Relaxed structures from a DFT study of these cases:
- off-center H on Ru's site in Ru (P63/mmc)
- interstitial H in Ru (P63/mmc)

They can include metastable forms and reference structures, such as a clean host or a free molecule. Learned potentials proposed many of the starting structures, and made any amorphous part.

A periodic cell (1 H and 216 Ru atoms), relaxed in r2SCAN:
217
Lattice="12.1703 -7.0265 0 0 -14.0531 0 0 0 -17.0541" pbc="T T T"
Ru 8.113 -17.175 -15.988
Ru 10.819 -17.175 -15.988
Ru 4.058 -14.835 -15.988
Ru 6.763 -14.833 -15.988
Ru 9.464 -14.832 -15.988
Ru 0 -12.458 -15.965
Ru 2.713 -12.487 -15.984
Ru 5.41 -12.492 -15.988
Ru 8.113 -12.494 -15.988
Ru 10.817 -12.492 -15.988
Ru 6.76 -10.15 -15.988
Ru 1.352 -10.148 -15.988
Ru 4.057 -10.148 -15.988
Ru 9.464 -10.15 -15.988
Ru 0 -7.806 -15.988
Ru 2.706 -7.806 -15.988
Ru 5.407 -7.807 -15.988
Ru 8.113 -7.808 -15.988
Ru 10.789 -7.824 -15.965
Ru 1.353 -5.466 -15.988
Ru 4.057 -5.467 -15.988
Ru 6.76 -5.466 -15.988
Ru 9.457 -5.46 -15.984
Ru 0 -3.133 -15.984
Ru 2.706 -3.123 -15.988
Ru 5.41 -3.124 -15.988
Ru 1.381 -0.798 -15.965
Ru 9.464 -17.956 -13.854
Ru 5.41 -15.615 -13.856
Ru 8.114 -15.614 -13.856
Ru 10.818 -15.614 -13.856
Ru 4.058 -13.272 -13.854
Ru 6.761 -13.273 -13.856
Ru 9.466 -13.272 -13.856
Ru 2.706 -10.929 -13.854
Ru 5.409 -10.93 -13.856
Ru 8.113 -10.931 -13.856
Ru 10.818 -10.932 -13.854
Ru 1.353 -8.587 -13.856
Ru 4.057 -8.588 -13.856
Ru 6.76 -8.588 -13.856
Ru 0 -6.246 -13.856
Ru 2.705 -6.246 -13.856
Ru 5.409 -6.246 -13.856
Ru 8.112 -6.245 -13.854
Ru 1.353 -3.905 -13.854
Ru 4.057 -3.904 -13.856
Ru 6.761 -3.904 -13.856
Ru 1.357 -13.27 -13.85
Ru 0 -10.925 -13.85
Ru 9.462 -8.59 -13.85
Ru 10.813 -6.243 -13.85
Ru 0 -1.567 -13.85
Ru 2.709 -1.564 -13.85
Ru 8.113 -17.176 -11.724
Ru 10.817 -17.175 -11.723
Ru 4.058 -14.834 -11.723
Ru 6.762 -14.834 -11.724
Ru 9.466 -14.834 -11.724
Ru 0 -12.49 -11.722
Ru 2.705 -12.491 -11.723
Ru 5.41 -12.491 -11.724
Ru 8.113 -12.492 -11.724
Ru 10.818 -12.492 -11.724
Ru 9.465 -10.15 -11.723
Ru 1.353 -10.148 -11.723
Ru 4.057 -10.149 -11.724
Ru 6.761 -10.15 -11.724
Ru 0 -7.807 -11.724
Ru 2.705 -7.807 -11.724
Ru 5.409 -7.807 -11.724
Ru 8.112 -7.807 -11.723
Ru 10.817 -7.808 -11.722
Ru 1.352 -5.466 -11.724
Ru 4.057 -5.465 -11.724
Ru 6.761 -5.465 -11.724
Ru 9.465 -5.465 -11.723
Ru 0 -3.124 -11.723
Ru 2.705 -3.124 -11.723
Ru 5.409 -3.123 -11.724
Ru 1.353 -0.781 -11.722
Ru 9.465 -17.956 -9.592
Ru 5.409 -15.615 -9.593
Ru 8.114 -15.614 -9.593
Ru 10.818 -15.614 -9.593
Ru 1.352 -13.272 -9.592
Ru 4.057 -13.272 -9.592
Ru 6.761 -13.272 -9.593
Ru 9.466 -13.272 -9.593
Ru 0 -10.93 -9.592
Ru 2.705 -10.93 -9.592
Ru 5.409 -10.93 -9.593
Ru 8.113 -10.93 -9.593
Ru 10.818 -10.931 -9.592
Ru 1.352 -8.588 -9.593
Ru 4.057 -8.588 -9.593
Ru 6.761 -8.588 -9.593
Ru 9.465 -8.588 -9.592
Ru 0 -6.246 -9.593
Ru 2.705 -6.246 -9.593
Ru 5.409 -6.246 -9.593
Ru 8.113 -6.246 -9.592
Ru 10.818 -6.246 -9.592
Ru 1.352 -3.904 -9.592
Ru 4.057 -3.904 -9.593
Ru 6.761 -3.904 -9.593
Ru 0 -1.562 -9.592
Ru 2.705 -1.562 -9.592
Ru 8.113 -17.176 -7.461
Ru 10.818 -17.175 -7.462
Ru 4.057 -14.834 -7.462
Ru 6.761 -14.834 -7.461
Ru 9.466 -14.834 -7.461
Ru 0 -12.491 -7.462
Ru 2.705 -12.491 -7.462
Ru 5.409 -12.491 -7.461
Ru 8.114 -12.492 -7.461
Ru 10.818 -12.492 -7.461
Ru 1.352 -10.149 -7.462
Ru 4.057 -10.149 -7.461
Ru 6.761 -10.15 -7.461
Ru 9.465 -10.15 -7.462
Ru 0 -7.807 -7.461
Ru 2.705 -7.807 -7.461
Ru 5.409 -7.807 -7.461
Ru 8.113 -7.808 -7.462
Ru 10.818 -7.807 -7.462
Ru 1.352 -5.466 -7.461
Ru 4.057 -5.465 -7.461
Ru 6.761 -5.465 -7.461
Ru 9.465 -5.465 -7.462
Ru 0 -3.123 -7.462
Ru 2.705 -3.123 -7.462
Ru 5.409 -3.123 -7.461
Ru 1.352 -0.781 -7.462
Ru 9.465 -17.956 -5.331
Ru 5.41 -15.615 -5.33
Ru 8.113 -15.614 -5.33
Ru 10.818 -15.614 -5.33
Ru 1.353 -13.272 -5.332
Ru 4.058 -13.272 -5.331
Ru 6.762 -13.272 -5.33
Ru 9.466 -13.273 -5.33
Ru 0 -10.929 -5.331
Ru 2.705 -10.929 -5.331
Ru 5.409 -10.93 -5.33
Ru 8.113 -10.931 -5.33
Ru 10.817 -10.931 -5.331
Ru 1.352 -8.587 -5.33
Ru 4.057 -8.588 -5.33
Ru 6.761 -8.588 -5.33
Ru 9.465 -8.589 -5.331
Ru 0 -6.246 -5.33
Ru 2.705 -6.246 -5.33
Ru 5.409 -6.246 -5.33
Ru 8.112 -6.246 -5.331
Ru 10.817 -6.245 -5.332
Ru 1.353 -3.905 -5.331
Ru 4.057 -3.904 -5.33
Ru 6.761 -3.904 -5.33
Ru 0 -1.563 -5.332
Ru 2.705 -1.562 -5.331
Ru 8.113 -17.175 -3.198
Ru 10.818 -17.174 -3.2
Ru 4.058 -14.834 -3.2
Ru 6.761 -14.834 -3.198
Ru 9.466 -14.834 -3.198
Ru 0 -12.486 -3.204
Ru 2.709 -12.489 -3.204
Ru 5.41 -12.492 -3.198
Ru 8.114 -12.492 -3.198
Ru 10.818 -12.492 -3.198
Ru 9.464 -10.151 -3.2
Ru 1.353 -10.148 -3.2
Ru 4.057 -10.149 -3.198
Ru 6.761 -10.149 -3.198
Ru 0 -7.807 -3.198
Ru 2.705 -7.807 -3.198
Ru 5.409 -7.807 -3.198
Ru 8.112 -7.808 -3.2
Ru 10.813 -7.81 -3.204
Ru 1.353 -5.466 -3.198
Ru 4.057 -5.465 -3.198
Ru 6.76 -5.465 -3.198
Ru 9.462 -5.463 -3.204
Ru 0 -3.128 -3.204
Ru 2.706 -3.124 -3.2
Ru 5.409 -3.123 -3.198
Ru 1.357 -0.783 -3.204
Ru 9.464 -17.956 -1.067
Ru 5.41 -15.614 -1.066
Ru 8.113 -15.612 -1.066
Ru 10.817 -15.614 -1.066
Ru 1.381 -13.256 -1.089
Ru 4.058 -13.271 -1.067
Ru 6.763 -13.273 -1.066
Ru 9.464 -13.274 -1.066
Ru 0 -10.92 -1.07
Ru 2.706 -10.93 -1.067
Ru 5.41 -10.93 -1.066
Ru 8.113 -10.931 -1.066
Ru 10.819 -10.931 -1.067
Ru 1.353 -8.587 -1.066
Ru 4.057 -8.586 -1.066
Ru 6.76 -8.588 -1.066
Ru 9.457 -8.593 -1.07
Ru 0 -6.247 -1.066
Ru 2.706 -6.247 -1.066
Ru 5.407 -6.246 -1.066
Ru 8.113 -6.245 -1.067
Ru 10.789 -6.229 -1.089
Ru 1.352 -3.905 -1.067
Ru 4.057 -3.905 -1.066
Ru 6.76 -3.903 -1.066
Ru 0 -1.595 -1.089
Ru 2.713 -1.567 -1.07
H 0 0 0

A periodic cell (1 H and 215 Ru atoms), relaxed in r2SCAN:
216
Lattice="12.1703 -7.0265 0 0 -14.0531 0 0 0 -17.0541" pbc="T T T"
H 1.027 -11.899 -16.74
Ru 9.481 -19.519 -15.988
Ru 8.108 -17.174 -15.988
Ru 10.813 -17.177 -15.984
Ru 9.479 -14.855 -15.988
Ru 4.059 -14.836 -15.987
Ru 6.762 -14.833 -15.988
Ru 2.699 -12.496 -15.977
Ru 5.39 -12.491 -15.989
Ru 8.113 -12.491 -15.988
Ru 10.817 -12.491 -15.989
Ru 1.346 -10.152 -15.977
Ru 4.063 -10.146 -15.987
Ru 6.763 -10.149 -15.988
Ru 9.48 -10.128 -15.988
Ru -0.001 -7.804 -15.987
Ru 2.695 -7.824 -15.989
Ru 5.41 -7.806 -15.988
Ru 8.111 -7.809 -15.988
Ru 10.825 -7.794 -15.988
Ru 1.353 -5.465 -15.988
Ru 4.057 -5.466 -15.988
Ru 6.787 -5.464 -15.988
Ru -0.001 -3.129 -15.988
Ru 2.693 -3.101 -15.988
Ru 5.409 -3.125 -15.989
Ru 1.349 -0.784 -15.984
Ru 10.852 -20.28 -13.865
Ru 9.471 -17.96 -13.866
Ru 12.164 -17.988 -13.853
Ru 2.709 -15.614 -13.855
Ru 5.412 -15.616 -13.855
Ru 8.115 -15.615 -13.854
Ru 10.821 -15.611 -13.855
Ru 1.322 -13.262 -13.853
Ru 4.058 -13.275 -13.856
Ru 6.758 -13.27 -13.859
Ru 9.466 -13.276 -13.859
Ru 2.702 -10.932 -13.862
Ru 5.409 -10.931 -13.854
Ru 8.118 -10.927 -13.859
Ru 10.818 -10.929 -13.855
Ru 1.351 -8.586 -13.856
Ru 4.056 -8.588 -13.854
Ru 6.759 -8.589 -13.855
Ru 9.463 -8.586 -13.857
Ru 0 -6.243 -13.855
Ru 2.704 -6.25 -13.859
Ru 5.414 -6.243 -13.859
Ru 8.114 -6.25 -13.857
Ru 1.352 -3.902 -13.854
Ru 4.053 -3.902 -13.859
Ru 6.762 -3.904 -13.855
Ru -0.001 -1.555 -13.866
Ru 8.115 -17.177 -11.729
Ru 10.823 -17.177 -11.731
Ru 1.354 -14.829 -11.731
Ru 4.057 -14.834 -11.726
Ru 6.762 -14.833 -11.724
Ru 9.466 -14.834 -11.725
Ru 0 -12.492 -11.731
Ru 2.701 -12.496 -11.73
Ru 5.408 -12.491 -11.725
Ru 8.113 -12.491 -11.726
Ru 10.818 -12.491 -11.724
Ru 1.347 -10.15 -11.73
Ru 4.055 -10.15 -11.728
Ru 6.762 -10.15 -11.724
Ru 9.467 -10.148 -11.725
Ru 0 -7.807 -11.726
Ru 2.704 -7.808 -11.725
Ru 5.409 -7.807 -11.724
Ru 8.114 -7.807 -11.728
Ru 10.817 -7.801 -11.732
Ru 1.353 -5.465 -11.724
Ru 4.057 -5.466 -11.726
Ru 6.763 -5.465 -11.725
Ru 9.471 -5.469 -11.732
Ru 0 -3.121 -11.729
Ru 2.704 -3.122 -11.725
Ru 5.409 -3.123 -11.724
Ru 9.468 -17.958 -9.604
Ru 5.409 -15.615 -9.592
Ru 8.115 -15.616 -9.594
Ru 10.817 -15.615 -9.593
Ru 1.352 -13.272 -9.595
Ru 4.056 -13.271 -9.593
Ru 6.761 -13.273 -9.592
Ru 9.467 -13.272 -9.592
Ru 0 -10.931 -9.595
Ru 2.702 -10.932 -9.604
Ru 5.408 -10.931 -9.593
Ru 8.113 -10.929 -9.593
Ru 10.818 -10.928 -9.594
Ru 1.353 -8.589 -9.593
Ru 4.056 -8.589 -9.593
Ru 6.762 -8.588 -9.593
Ru 9.467 -8.588 -9.594
Ru 0 -6.246 -9.592
Ru 2.704 -6.245 -9.592
Ru 5.409 -6.247 -9.593
Ru 8.114 -6.245 -9.594
Ru 10.818 -6.246 -9.596
Ru 1.352 -3.902 -9.594
Ru 4.058 -3.903 -9.592
Ru 6.763 -3.904 -9.594
Ru 0 -1.559 -9.604
Ru 2.704 -1.562 -9.593
Ru 8.117 -17.178 -7.461
Ru 10.819 -17.177 -7.462
Ru 4.057 -14.834 -7.461
Ru 6.762 -14.835 -7.461
Ru 9.467 -14.835 -7.461
Ru 0 -12.492 -7.461
Ru 2.703 -12.492 -7.461
Ru 5.408 -12.492 -7.462
Ru 8.113 -12.491 -7.461
Ru 10.819 -12.491 -7.461
Ru 1.351 -10.151 -7.461
Ru 4.053 -10.151 -7.461
Ru 6.76 -10.149 -7.461
Ru 9.466 -10.148 -7.461
Ru 0 -7.807 -7.461
Ru 2.703 -7.808 -7.462
Ru 5.408 -7.808 -7.461
Ru 8.114 -7.807 -7.462
Ru 10.818 -7.806 -7.461
Ru 1.351 -5.464 -7.461
Ru 4.057 -5.465 -7.461
Ru 6.763 -5.465 -7.461
Ru 9.467 -5.466 -7.461
Ru 0 -3.119 -7.461
Ru 2.704 -3.122 -7.461
Ru 5.41 -3.123 -7.461
Ru 1.352 -0.779 -7.462
Ru 9.467 -17.959 -5.32
Ru 12.169 -17.957 -5.326
Ru 5.409 -15.615 -5.33
Ru 8.114 -15.616 -5.329
Ru 10.817 -15.615 -5.33
Ru 1.351 -13.273 -5.326
Ru 4.056 -13.272 -5.329
Ru 6.761 -13.273 -5.33
Ru 9.466 -13.272 -5.33
Ru 2.702 -10.931 -5.32
Ru 5.407 -10.931 -5.328
Ru 8.113 -10.93 -5.33
Ru 10.818 -10.929 -5.328
Ru 1.352 -8.589 -5.329
Ru 4.056 -8.589 -5.328
Ru 6.761 -8.588 -5.33
Ru 9.467 -8.588 -5.329
Ru 0 -6.246 -5.33
Ru 2.703 -6.246 -5.33
Ru 5.409 -6.247 -5.33
Ru 8.114 -6.245 -5.329
Ru 10.817 -6.246 -5.325
Ru 1.352 -3.902 -5.329
Ru 4.057 -3.903 -5.33
Ru 6.762 -3.904 -5.328
Ru -0.001 -1.559 -5.32
Ru 2.703 -1.562 -5.33
Ru 12.166 -19.521 -3.188
Ru 8.115 -17.178 -3.193
Ru 10.82 -17.176 -3.194
Ru 1.353 -14.832 -3.194
Ru 4.057 -14.834 -3.195
Ru 6.761 -14.833 -3.198
Ru 9.466 -14.835 -3.197
Ru 2.703 -12.495 -3.196
Ru 5.409 -12.492 -3.198
Ru 8.113 -12.492 -3.196
Ru 10.818 -12.492 -3.198
Ru 4.055 -10.15 -3.194
Ru 6.762 -10.15 -3.198
Ru 1.348 -10.149 -3.196
Ru 9.466 -10.149 -3.197
Ru 0 -7.807 -3.195
Ru 2.704 -7.807 -3.198
Ru 5.408 -7.807 -3.198
Ru 8.113 -7.807 -3.195
Ru 10.817 -7.805 -3.192
Ru 1.353 -5.465 -3.198
Ru 4.056 -5.466 -3.196
Ru 6.762 -5.465 -3.197
Ru 9.468 -5.467 -3.192
Ru 0 -3.121 -3.193
Ru 2.704 -3.122 -3.197
Ru 5.409 -3.123 -3.198
Ru 10.835 -20.289 -1.066
Ru 9.471 -17.961 -1.055
Ru 12.159 -17.984 -1.066
Ru 2.708 -15.614 -1.067
Ru 5.411 -15.616 -1.066
Ru 8.115 -15.615 -1.068
Ru 10.82 -15.612 -1.067
Ru 1.323 -13.269 -1.066
Ru 4.059 -13.277 -1.066
Ru 6.758 -13.27 -1.063
Ru 9.465 -13.275 -1.063
Ru 2.716 -10.924 -1.072
Ru 5.409 -10.93 -1.066
Ru 8.119 -10.928 -1.063
Ru 10.818 -10.929 -1.068
Ru 1.35 -8.584 -1.066
Ru 4.056 -8.588 -1.066
Ru 6.759 -8.589 -1.067
Ru 9.463 -8.587 -1.065
Ru 0 -6.244 -1.066
Ru 2.705 -6.249 -1.063
Ru 5.413 -6.242 -1.063
Ru 8.113 -6.249 -1.065
Ru 1.353 -3.903 -1.068
Ru 4.054 -3.903 -1.063
Ru 6.762 -3.904 -1.068
Ru -0.001 -1.554 -1.055

A periodic cell (1 H and 215 Ru atoms), relaxed in r2SCAN:
216
Lattice="12.1703 -7.0265 0 0 -14.0531 0 0 0 -17.0541" pbc="T T T"
Ru 8.111 -17.176 -15.989
Ru 10.793 -17.179 -15.998
Ru 1.346 -14.819 -15.988
Ru 4.061 -14.837 -15.988
Ru 6.76 -14.834 -15.988
Ru 9.475 -14.846 -15.989
Ru 2.701 -12.496 -15.99
Ru 5.384 -12.491 -15.988
Ru 8.114 -12.492 -15.988
Ru 10.817 -12.492 -15.988
Ru 1.377 -10.152 -15.998
Ru 6.765 -10.15 -15.988
Ru 4.059 -10.149 -15.989
Ru 9.479 -10.128 -15.988
Ru 0 -7.811 -15.989
Ru 2.696 -7.819 -15.989
Ru 5.41 -7.808 -15.988
Ru 8.109 -7.811 -15.988
Ru 10.824 -7.793 -15.988
Ru 1.353 -5.465 -15.988
Ru 4.056 -5.465 -15.988
Ru 6.787 -5.464 -15.988
Ru 9.47 -5.469 -15.99
Ru 0 -3.128 -15.988
Ru 2.691 -3.101 -15.988
Ru 5.406 -3.123 -15.988
H 0 -11.344 -15.662
Ru 10.844 -20.293 -13.856
Ru 9.465 -17.963 -13.861
Ru 2.709 -15.615 -13.857
Ru 5.412 -15.617 -13.855
Ru 8.115 -15.615 -13.855
Ru 10.818 -15.615 -13.855
Ru 1.327 -13.266 -13.856
Ru 4.059 -13.278 -13.856
Ru 6.757 -13.27 -13.86
Ru 9.467 -13.276 -13.859
Ru 2.705 -10.936 -13.861
Ru 5.408 -10.931 -13.855
Ru 8.118 -10.929 -13.859
Ru 10.818 -10.93 -13.855
Ru 1.352 -8.589 -13.855
Ru 4.055 -8.589 -13.855
Ru 6.759 -8.591 -13.855
Ru 9.462 -8.588 -13.857
Ru 8.112 -6.251 -13.856
Ru 0 -6.246 -13.856
Ru 2.704 -6.249 -13.859
Ru 5.413 -6.244 -13.86
Ru 1.352 -3.903 -13.855
Ru 4.052 -3.903 -13.859
Ru 6.762 -3.904 -13.855
Ru 0 -1.555 -13.868
Ru 0 -10.969 -13.839
Ru 8.114 -17.177 -11.728
Ru 10.817 -17.176 -11.725
Ru 1.354 -14.829 -11.732
Ru 4.057 -14.835 -11.727
Ru 6.762 -14.834 -11.724
Ru 9.466 -14.834 -11.724
Ru 0 -12.495 -11.734
Ru 2.702 -12.493 -11.729
Ru 5.409 -12.492 -11.725
Ru 8.113 -12.492 -11.726
Ru 10.818 -12.492 -11.724
Ru 4.056 -10.151 -11.728
Ru 6.762 -10.15 -11.724
Ru 1.353 -10.149 -11.725
Ru 9.467 -10.149 -11.725
Ru 0 -7.808 -11.727
Ru 2.704 -7.808 -11.724
Ru 5.409 -7.807 -11.724
Ru 8.114 -7.808 -11.727
Ru 10.816 -7.803 -11.732
Ru 1.352 -5.466 -11.724
Ru 4.057 -5.466 -11.726
Ru 6.761 -5.465 -11.725
Ru 9.468 -5.467 -11.729
Ru 0 -3.121 -11.729
Ru 2.704 -3.123 -11.725
Ru 5.409 -3.124 -11.724
Ru 9.467 -17.958 -9.602
Ru 5.409 -15.615 -9.592
Ru 8.115 -15.616 -9.593
Ru 10.817 -15.615 -9.591
Ru 1.352 -13.273 -9.596
Ru 4.056 -13.271 -9.594
Ru 6.761 -13.274 -9.592
Ru 9.467 -13.272 -9.593
Ru 0 -10.93 -9.596
Ru 2.703 -10.932 -9.602
Ru 5.408 -10.931 -9.594
Ru 8.113 -10.93 -9.593
Ru 10.819 -10.929 -9.594
Ru 1.353 -8.588 -9.591
Ru 4.056 -8.589 -9.593
Ru 6.761 -8.588 -9.592
Ru 9.467 -8.588 -9.594
Ru 0 -6.246 -9.593
Ru 2.704 -6.245 -9.593
Ru 5.409 -6.247 -9.592
Ru 8.114 -6.245 -9.594
Ru 10.819 -6.247 -9.596
Ru 1.352 -3.902 -9.594
Ru 4.057 -3.903 -9.593
Ru 6.762 -3.904 -9.594
Ru 0 -1.559 -9.604
Ru 2.703 -1.562 -9.594
Ru 8.117 -17.178 -7.461
Ru 10.819 -17.177 -7.461
Ru 4.056 -14.834 -7.461
Ru 6.762 -14.835 -7.461
Ru 9.466 -14.835 -7.461
Ru 0 -12.491 -7.462
Ru 2.703 -12.492 -7.461
Ru 5.408 -12.492 -7.461
Ru 8.113 -12.491 -7.461
Ru 10.819 -12.49 -7.461
Ru 1.351 -10.151 -7.461
Ru 4.054 -10.151 -7.461
Ru 6.76 -10.149 -7.461
Ru 9.466 -10.148 -7.461
Ru 0 -7.807 -7.461
Ru 2.704 -7.808 -7.461
Ru 5.409 -7.808 -7.461
Ru 8.114 -7.807 -7.461
Ru 10.818 -7.806 -7.461
Ru 1.351 -5.464 -7.461
Ru 4.057 -5.465 -7.461
Ru 6.762 -5.465 -7.461
Ru 9.467 -5.465 -7.461
Ru 0 -3.119 -7.461
Ru 2.704 -3.121 -7.461
Ru 5.41 -3.123 -7.461
Ru 1.352 -0.779 -7.461
Ru 9.468 -17.958 -5.319
Ru 5.409 -15.614 -5.33
Ru 8.114 -15.615 -5.329
Ru 10.817 -15.615 -5.33
Ru 1.352 -13.273 -5.327
Ru 4.056 -13.271 -5.329
Ru 6.761 -13.273 -5.33
Ru 9.467 -13.272 -5.33
Ru 0 -10.931 -5.326
Ru 2.702 -10.931 -5.319
Ru 5.408 -10.931 -5.329
Ru 8.113 -10.929 -5.33
Ru 10.818 -10.928 -5.329
Ru 1.353 -8.589 -5.33
Ru 4.056 -8.589 -5.329
Ru 6.762 -8.588 -5.33
Ru 9.467 -8.588 -5.328
Ru 0 -6.246 -5.33
Ru 2.704 -6.245 -5.33
Ru 5.409 -6.247 -5.33
Ru 8.114 -6.245 -5.329
Ru 10.819 -6.246 -5.327
Ru 1.352 -3.902 -5.329
Ru 4.057 -3.903 -5.33
Ru 6.762 -3.904 -5.329
Ru 0 -1.559 -5.319
Ru 2.703 -1.562 -5.328
Ru 8.114 -17.177 -3.195
Ru 10.822 -17.177 -3.191
Ru 1.353 -14.828 -3.191
Ru 4.057 -14.834 -3.195
Ru 6.762 -14.833 -3.199
Ru 9.466 -14.834 -3.199
Ru 0 -12.493 -3.189
Ru 2.701 -12.495 -3.192
Ru 5.408 -12.491 -3.197
Ru 8.113 -12.492 -3.196
Ru 10.818 -12.491 -3.198
Ru 1.348 -10.15 -3.191
Ru 4.056 -10.15 -3.195
Ru 6.762 -10.15 -3.198
Ru 9.467 -10.148 -3.197
Ru 0 -7.807 -3.196
Ru 2.705 -7.807 -3.199
Ru 5.409 -7.807 -3.199
Ru 8.114 -7.807 -3.195
Ru 10.817 -7.802 -3.191
Ru 1.352 -5.465 -3.198
Ru 4.057 -5.465 -3.196
Ru 6.762 -5.465 -3.197
Ru 9.47 -5.469 -3.192
Ru 0 -3.12 -3.193
Ru 2.704 -3.122 -3.197
Ru 5.409 -3.123 -3.198
Ru 10.847 -20.284 -1.062
Ru 9.466 -17.963 -1.062
Ru 2.708 -15.613 -1.065
Ru 5.412 -15.617 -1.067
Ru 8.114 -15.614 -1.069
Ru 10.817 -15.611 -1.069
Ru 1.323 -13.258 -1.062
Ru 4.059 -13.277 -1.067
Ru 6.757 -13.27 -1.063
Ru 9.466 -13.275 -1.064
Ru 0 -10.965 -1.075
Ru 2.704 -10.937 -1.062
Ru 5.409 -10.93 -1.068
Ru 8.118 -10.928 -1.063
Ru 10.819 -10.929 -1.067
Ru 1.354 -8.584 -1.069
Ru 4.056 -8.588 -1.069
Ru 6.759 -8.59 -1.067
Ru 9.463 -8.586 -1.065
Ru 8.111 -6.251 -1.067
Ru 0 -6.245 -1.067
Ru 2.704 -6.248 -1.064
Ru 5.413 -6.244 -1.063
Ru 1.352 -3.902 -1.067
Ru 4.052 -3.902 -1.063
Ru 6.761 -3.904 -1.068
Ru 0 -1.553 -1.055
